Relaxed structures: Pmn21 Cu2ZnSiS4(010) on P3121 Te(10-10)

3 cells of Cu2ZnSiS4(010) on 5 of Te(10-10), with [001] along [0001]; the film is strained by +2.2% and −2.4% in the plane and +0.0% along its normal. The learned potential PET-MAD placed the film on the substrate, for up to three pairs of terminations. DFT then relaxed up to 6 Å on each side of the interface, with the rest of the substrate held and the rest of the film rigid, and the same atoms of each slab alone.

The interface (36 Cu, 72 S, 18 Si, 90 Te and 18 Zn atoms), relaxed in r2SCAN+rVV10:
234
Lattice="0 5.9503 0 -22.3329 0 0 0 0 56" pbc="T T F"
Te -19.584 5.838 7.525
Te -15.118 5.838 7.525
Te -10.651 5.838 7.525
Te -6.184 5.838 7.525
Te -1.718 5.838 7.525
Te -21.264 1.902 8.438
Te -16.798 1.902 8.438
Te -12.331 1.902 8.438
Te -7.864 1.902 8.438
Te -3.398 1.902 8.438
Te -19.516 3.876 9.55
Te -15.049 3.876 9.55
Te -10.583 3.876 9.55
Te -6.116 3.876 9.55
Te -1.65 3.876 9.55
Te -21.76 5.936 11.446
Te -17.294 5.936 11.446
Te -12.827 5.936 11.446
Te -8.361 5.936 11.446
Te -3.894 5.936 11.446
Te -19.051 1.983 12.459
Te -14.585 1.983 12.459
Te -10.118 1.983 12.459
Te -5.651 1.983 12.459
Te -1.185 1.983 12.459
Te -21.74 3.967 13.485
Te -17.274 3.967 13.485
Te -12.807 3.967 13.485
Te -8.341 3.967 13.485
Te -3.874 3.967 13.485
Te -19.507 0 15.301
Te -15.041 0 15.301
Te -10.574 0 15.301
Te -6.107 0 15.301
Te -1.641 0 15.301
Te -21.284 1.983 16.327
Te -16.818 1.983 16.327
Te -12.351 1.983 16.327
Te -7.885 1.983 16.327
Te -3.418 1.983 16.327
Te -19.507 3.967 17.353
Te -15.041 3.967 17.353
Te -10.574 3.967 17.353
Te -6.107 3.967 17.353
Te -1.641 3.967 17.353
Te -21.74 0 19.169
Te -17.274 0 19.169
Te -12.807 0 19.169
Te -8.341 0 19.169
Te -3.874 0 19.169
Te -19.051 1.983 20.195
Te -14.585 1.983 20.195
Te -10.118 1.983 20.195
Te -5.651 1.983 20.195
Te -1.185 1.983 20.195
Te -21.74 3.967 21.221
Te -17.274 3.967 21.221
Te -12.807 3.967 21.221
Te -8.341 3.967 21.221
Te -3.874 3.967 21.221
Te -19.507 0 23.037
Te -15.041 0 23.037
Te -10.574 0 23.037
Te -6.107 0 23.037
Te -1.641 0 23.037
Te -21.284 1.983 24.063
Te -16.818 1.983 24.063
Te -12.351 1.983 24.063
Te -7.885 1.983 24.063
Te -3.418 1.983 24.063
Te -19.539 3.98 25.11
Te -15.064 3.987 25.083
Te -10.567 3.985 25.093
Te -6.1 3.972 25.078
Te -1.657 3.967 25.093
Te -8.237 0.106 26.891
Te -21.974 0.025 26.981
Te -3.961 0.02 26.951
Te -12.588 0.259 26.953
Te -17.497 0.113 27.135
Te -19.412 2.032 27.898
Te -1.496 1.968 27.904
Te -5.757 1.989 27.966
Te -9.941 2.093 27.967
Te -14.173 2.225 28.146
Te -8.103 4.064 28.931
Te -22.067 3.982 28.985
Te -3.944 3.981 28.974
Te -12.406 4.206 29.024
Te -17.81 4.056 29.094
S -15.401 1.049 31.338
S -11.447 1.105 31.274
S -7.923 1.137 31.259
S -3.934 1.143 31.256
S -0.425 1.124 31.324
S -18.849 1.101 31.366
Cu -18.886 4.81 31.385
Cu -0.34 4.829 31.379
Cu -4.084 4.859 31.432
Cu -11.609 4.858 31.537
Cu -7.893 4.856 31.472
Cu -15.301 4.9 31.956
Si -9.681 1.71 32.342
S -9.736 3.867 32.316
S -2.201 3.905 32.294
Zn -5.924 1.723 32.406
Si -2.191 1.746 32.353
Zn -13.42 1.627 32.464
Zn -20.812 1.733 32.489
Si -17.118 1.668 32.455
S -17.147 3.818 32.47
S -20.794 4.075 32.492
S -5.972 4.077 32.468
S -13.398 3.974 32.605
S -9.655 1.07 34.389
S -2.23 1.103 34.401
S -17.106 1.046 34.501
Si -20.833 4.737 34.538
Zn -9.661 4.708 34.471
Si -5.95 4.74 34.522
Zn -2.217 4.738 34.45
S -20.842 0.913 34.648
S -5.946 0.921 34.585
Zn -17.116 4.693 34.592
Si -13.374 4.693 34.623
S -13.368 0.871 34.651
Cu -11.483 1.759 35.547
Cu -4.076 1.792 35.547
Cu -18.964 1.777 35.563
Cu -15.239 1.753 35.565
Cu -7.819 1.779 35.551
Cu -0.396 1.789 35.56
S -19.115 4.016 35.621
S -11.608 4.005 35.623
S -7.689 4.033 35.583
S -4.199 4.045 35.568
S -0.255 4.039 35.578
S -15.119 3.992 35.651
S -15.36 1.046 37.731
S -7.916 1.046 37.731
S -0.472 1.046 37.731
S -18.868 1.052 37.727
S -11.423 1.052 37.727
S -3.979 1.052 37.727
Cu -18.99 4.749 37.775
Cu -15.21 4.741 37.784
Cu -11.546 4.749 37.775
Cu -7.766 4.741 37.784
Cu -4.102 4.749 37.775
Cu -0.322 4.741 37.784
S -17.107 3.864 38.692
S -9.663 3.864 38.692
S -2.219 3.864 38.692
Si -17.114 1.736 38.767
Si -9.67 1.736 38.767
Si -2.225 1.736 38.767
Zn -20.829 1.71 38.874
Zn -13.385 1.71 38.874
Zn -5.94 1.71 38.874
S -20.821 4.03 38.924
S -13.377 4.03 38.924
S -5.932 4.03 38.924
S -17.095 1.054 40.79
S -9.651 1.054 40.79
S -2.207 1.054 40.79
Zn -17.107 4.683 40.846
Zn -9.663 4.683 40.846
Zn -2.219 4.683 40.846
Si -20.836 4.708 40.948
Si -13.392 4.708 40.948
Si -5.947 4.708 40.948
S -20.826 0.887 41.025
S -13.382 0.887 41.025
S -5.938 0.887 41.025
Cu -18.927 1.768 41.93
Cu -15.265 1.77 41.943
Cu -11.483 1.768 41.93
Cu -7.821 1.77 41.943
Cu -4.038 1.768 41.93
Cu -0.376 1.77 41.943
S -19.083 4.022 41.986
S -15.146 4.024 41.988
S -11.639 4.022 41.986
S -7.701 4.024 41.988
S -4.195 4.022 41.986
S -0.257 4.024 41.988
S -18.869 1.035 44.093
S -15.342 1.036 44.097
S -11.425 1.035 44.093
S -7.897 1.036 44.097
S -3.98 1.035 44.093
S -0.453 1.036 44.097
Cu -19.012 4.73 44.17
Cu -15.216 4.731 44.174
Cu -11.567 4.73 44.17
Cu -7.771 4.731 44.174
Cu -4.123 4.73 44.17
Cu -0.327 4.731 44.174
Si -17.107 1.732 45.106
Si -9.663 1.732 45.106
Si -2.218 1.732 45.106
S -17.111 3.86 45.068
S -9.667 3.86 45.068
S -2.223 3.86 45.068
Zn -20.827 1.71 45.261
Zn -13.383 1.71 45.261
Zn -5.939 1.71 45.261
S -20.832 4.031 45.325
S -13.388 4.031 45.325
S -5.944 4.031 45.325
S -17.1 1.007 47.117
S -9.656 1.007 47.117
S -2.212 1.007 47.117
Zn -17.11 4.597 47.28
Zn -9.666 4.597 47.28
Zn -2.222 4.597 47.28
S -20.822 0.874 47.438
S -13.377 0.874 47.438
S -5.933 0.874 47.438
Si -20.831 4.676 47.388
Si -13.386 4.676 47.388
Si -5.942 4.676 47.388
Cu -18.95 2.015 47.767
Cu -15.246 2.017 47.763
Cu -11.506 2.015 47.767
Cu -7.802 2.017 47.763
Cu -4.062 2.015 47.767
Cu -0.358 2.017 47.763
S -19.085 4.077 48.474
S -15.133 4.081 48.475
S -11.641 4.077 48.474
S -7.688 4.081 48.475
S -4.197 4.077 48.474
S -0.244 4.081 48.475

The strained slab of Pmn21 Cu2ZnSiS4(010) alone (36 Cu, 72 S, 18 Si and 18 Zn atoms), relaxed in r2SCAN+rVV10:
144
Lattice="0 5.9503 0 -22.3329 0 0 0 0 30.24" pbc="T T F"
S -18.859 1.107 6.51
S -15.352 1.106 6.509
S -11.415 1.106 6.51
S -7.909 1.107 6.51
S -3.97 1.107 6.51
S -0.464 1.106 6.51
Cu -18.966 4.976 7.18
Cu -15.245 4.976 7.18
Cu -11.522 4.975 7.18
Cu -7.801 4.976 7.181
Cu -4.078 4.976 7.18
Cu -0.356 4.976 7.181
S -17.106 3.854 7.546
S -9.662 3.854 7.546
S -2.217 3.854 7.546
Si -17.105 1.697 7.59
Si -9.662 1.697 7.59
Si -2.217 1.697 7.59
Zn -20.828 1.637 7.699
Zn -13.384 1.637 7.699
Zn -5.939 1.638 7.699
S -20.828 3.992 7.844
S -13.383 3.992 7.844
S -5.939 3.992 7.844
S -17.105 1.069 9.652
S -9.661 1.069 9.652
S -2.216 1.069 9.652
Zn -17.103 4.701 9.72
Zn -9.659 4.701 9.72
Zn -2.214 4.702 9.72
S -20.829 0.887 9.901
S -13.385 0.887 9.901
S -5.941 0.887 9.901
Si -20.828 4.707 9.868
Si -13.383 4.707 9.868
Si -5.939 4.707 9.868
Cu -18.939 1.763 10.806
Cu -15.274 1.762 10.814
Cu -11.495 1.763 10.806
Cu -7.829 1.762 10.814
Cu -4.05 1.763 10.806
Cu -0.385 1.762 10.814
S -19.062 4.013 10.877
S -15.146 4.011 10.881
S -11.618 4.013 10.877
S -7.702 4.011 10.881
S -4.174 4.013 10.877
S -0.258 4.011 10.881
S -18.866 1.049 12.99
S -15.359 1.043 12.995
S -11.422 1.049 12.99
S -7.915 1.043 12.995
S -3.978 1.049 12.99
S -0.47 1.043 12.995
Cu -18.989 4.746 13.038
Cu -15.209 4.739 13.047
Cu -11.545 4.746 13.038
Cu -7.765 4.739 13.047
Cu -4.1 4.746 13.038
Cu -0.321 4.739 13.047
Si -17.113 1.733 14.03
Si -9.668 1.733 14.03
Si -2.224 1.733 14.03
S -17.106 3.862 13.955
S -9.662 3.862 13.955
S -2.217 3.862 13.955
Zn -20.828 1.707 14.137
Zn -13.383 1.707 14.137
Zn -5.939 1.707 14.137
S -20.82 4.027 14.188
S -13.375 4.027 14.188
S -5.931 4.027 14.188
S -17.094 1.051 16.053
S -9.65 1.051 16.053
S -2.205 1.051 16.053
Zn -17.106 4.68 16.11
Zn -9.662 4.68 16.11
Zn -2.217 4.68 16.11
Si -20.835 4.706 16.212
Si -13.39 4.706 16.212
Si -5.946 4.706 16.212
S -20.825 0.885 16.289
S -13.381 0.885 16.289
S -5.936 0.885 16.289
Cu -18.926 1.766 17.193
Cu -15.264 1.767 17.206
Cu -11.481 1.766 17.193
Cu -7.819 1.767 17.206
Cu -4.037 1.766 17.193
Cu -0.375 1.767 17.206
S -19.082 4.019 17.249
S -11.638 4.019 17.249
S -4.194 4.019 17.249
S -15.144 4.021 17.251
S -7.7 4.021 17.251
S -0.256 4.021 17.251
S -18.867 1.032 19.356
S -15.34 1.033 19.36
S -11.423 1.032 19.356
S -7.896 1.033 19.36
S -3.979 1.032 19.356
S -0.452 1.033 19.36
Cu -19.01 4.727 19.433
Cu -15.214 4.728 19.438
Cu -11.566 4.727 19.433
Cu -7.77 4.728 19.438
Cu -4.122 4.727 19.433
Cu -0.326 4.728 19.438
S -17.11 3.857 20.332
S -9.666 3.857 20.332
S -2.222 3.857 20.332
Si -17.106 1.729 20.37
Si -9.661 1.729 20.37
Si -2.217 1.729 20.37
Zn -20.826 1.707 20.524
Zn -13.382 1.707 20.524
Zn -5.937 1.707 20.524
S -20.831 4.028 20.588
S -13.387 4.028 20.588
S -5.943 4.028 20.588
S -17.099 1.004 22.38
S -9.655 1.004 22.38
S -2.21 1.004 22.38
Zn -17.109 4.594 22.543
Zn -9.665 4.594 22.543
Zn -2.22 4.594 22.543
S -20.82 0.872 22.702
S -13.376 0.872 22.702
S -5.932 0.872 22.702
Si -20.829 4.673 22.652
Si -13.385 4.673 22.652
Si -5.941 4.673 22.652
Cu -18.949 2.012 23.03
Cu -15.245 2.014 23.026
Cu -11.505 2.012 23.03
Cu -7.801 2.014 23.026
Cu -4.06 2.012 23.03
Cu -0.356 2.014 23.026
S -19.084 4.074 23.738
S -15.131 4.078 23.738
S -11.64 4.074 23.738
S -7.687 4.078 23.738
S -4.195 4.074 23.738
S -0.243 4.078 23.738
